Hf6ScInN2 (Amm2)

Hf6ScInN2 was built from Hf3InN (Cmcm; itself a constructed crystal) by replacing 50% of the In by Sc in an ordered pattern.

How was it computed?
Our DFT code relaxed the cell in r2SCAN, with our DFT code's soft PAW datasets, plane waves to 500 eV, Gaussian smearing of 0.1 eV. A copy was also relaxed with the hybrid HSE06 (our DFT code), PBEsol (our DFT code) and the machine-learned potential PET-OMAD-S.

Computing times, on virtual CPUs of a shared Intel Xeon server
Method | k-points | One run
r2SCAN (our DFT code) | 10×10×4 | 5 min on 4 CPUs
PBEsol (our DFT code) | 10×10×4 | 2.7 min on 4 CPUs
r2SCAN+SOC (our DFT code) | 10×10×4 | 9.3 min on 6 CPUs
TM (VASP) | 10×10×4 | not given
HSE06 (our DFT code) | 10×10×4 | 5.4 min on 16 CPUs
HSE12 (our DFT code) | 10×10×4 | 7.9 min on 16 CPUs
PET-OMAD-S | n/a | under 1 s on 1 CPU
One run is the wall time to compute the 10-atom cell from scratch, at fixed geometry with those k-points, plus any analysis of its bands, orbitals and charges, which differs between methods.

HSE06 tends to make a metal's bands too wide and its moments too large, so a GGA is often nearer to measurement. The density of states is a broadened average over interpolated bands, and can be 20% or more from the value at the Fermi level itself.

Where are the atoms?
The crystal is orthorhombic (Amm2). Its primitive cell in POSCAR format:
Hf6ScInN2
1.0
1.6112 -5.9662 0
1.6112 5.9662 0
0 0 9.4737
N Sc In Hf
2 1 1 6
Direct
0.0002 0.9998 0.9972
0.0002 0.9998 0.5028
0.2553 0.7447 0.25
0.7484 0.2516 0.75
0.9835 0.0165 0.25
0.0151 0.9849 0.75
0.6227 0.3773 0.0164
0.3759 0.6241 0.9827
0.3759 0.6241 0.5173
0.6227 0.3773 0.4836

What does the calculation predict?
Method | Formation energy (eV/atom) | Volume per atom (Å³) | Bulk modulus (GPa) | Density of states within 0.4 eV of E_F (states/eV per atom)
r2SCAN | −0.843 | 18.21 | n/a | 0.56
HSE06 | −0.803 | 18.35 | n/a | 0.42
PBEsol | −0.831 | 17.77 | n/a | 0.62
PET-OMAD-S | −0.867 | 17.65 | 120 | n/a

It has no band gap in r2SCAN, and the states at the Fermi level are mainly Hf d. It has none in HSE06 or HSE12 either.

What is known of its stability?
At 0 K, r2SCAN finds no imaginary vibration at the zone centre. Its r2SCAN energy of mixing from Hf3InN and Hf3ScN in the Cmcm structure is +25 meV/atom.